Relaxed surfaces of LaSeS (P21/c)

Miller indices refer to the conventional cell with roughly a = 8.4 Å, b = 4.2 Å, c = 8.4 Å, beta = 90.2°. A slab's termination, or an adsorbate's site, needn't be the most stable one. Unless it was free, the lattice is the bulk crystal's, which may come from another functional.

A (10-2) slab (24 La, 24 S and 24 Se atoms), relaxed in r2SCAN with the first 36 atoms held:
72
Lattice="8.3786 0 0 0 18.763 0 0 0 26.0316" pbc="T T F"
Se 2.563 2.168 6.805
Se 6.752 2.168 6.805
S 3.036 6.091 6.777
S 7.225 6.091 6.777
Se 3.721 11.549 6.805
Se 7.91 11.549 6.805
S 3.248 15.473 6.777
S 7.437 15.473 6.777
La 0.916 4.598 7.978
La 5.105 4.598 7.978
La 1.178 13.979 7.978
La 5.368 13.979 7.978
La 2.997 8.556 8.087
La 7.186 8.556 8.087
La 3.287 17.938 8.087
La 7.476 17.938 8.087
Se 1.311 1.397 8.699
Se 5.501 1.397 8.699
Se 0.783 10.779 8.699
Se 4.973 10.779 8.699
S 0.965 7.122 9.532
S 5.154 7.122 9.532
S 1.13 16.503 9.532
S 5.319 16.503 9.532
S 3.191 4.161 10.293
S 7.38 4.161 10.293
S 3.093 13.542 10.293
S 7.282 13.542 10.293
Se 3.464 0.489 10.891
Se 7.653 0.489 10.891
Se 2.82 9.87 10.891
Se 7.01 9.87 10.891
La 3.274 6.724 11.745
La 7.464 6.724 11.745
La 3.01 16.105 11.745
La 7.199 16.105 11.745
La 1.18 2.705 11.781
La 5.369 2.704 11.783
La 0.916 12.089 11.787
La 5.107 12.09 11.788
Se 1.371 8.941 12.644
Se 5.56 8.942 12.645
Se 0.726 18.322 12.643
Se 4.912 18.321 12.648
S 1.095 5.267 13.238
S 5.283 5.266 13.238
S 0.999 14.65 13.235
S 5.189 14.654 13.239
S 3.054 2.307 14
S 7.245 2.31 13.998
S 3.23 11.688 14.001
S 7.419 11.692 14.002
Se 3.413 8.033 14.832
Se 7.597 8.034 14.83
Se 2.862 17.407 14.836
Se 7.068 17.42 14.833
La 0.895 0.888 15.441
La 5.087 0.876 15.446
La 1.196 10.256 15.447
La 5.387 10.262 15.448
La 3.006 4.837 15.551
La 7.193 4.838 15.551
La 3.282 14.212 15.554
La 7.481 14.223 15.558
Se 0.474 7.259 16.72
Se 4.665 7.254 16.722
Se 1.604 16.604 16.715
Se 5.827 16.653 16.734
S 0.935 3.343 16.755
S 5.126 3.339 16.752
S 1.161 12.715 16.757
S 5.353 12.724 16.757
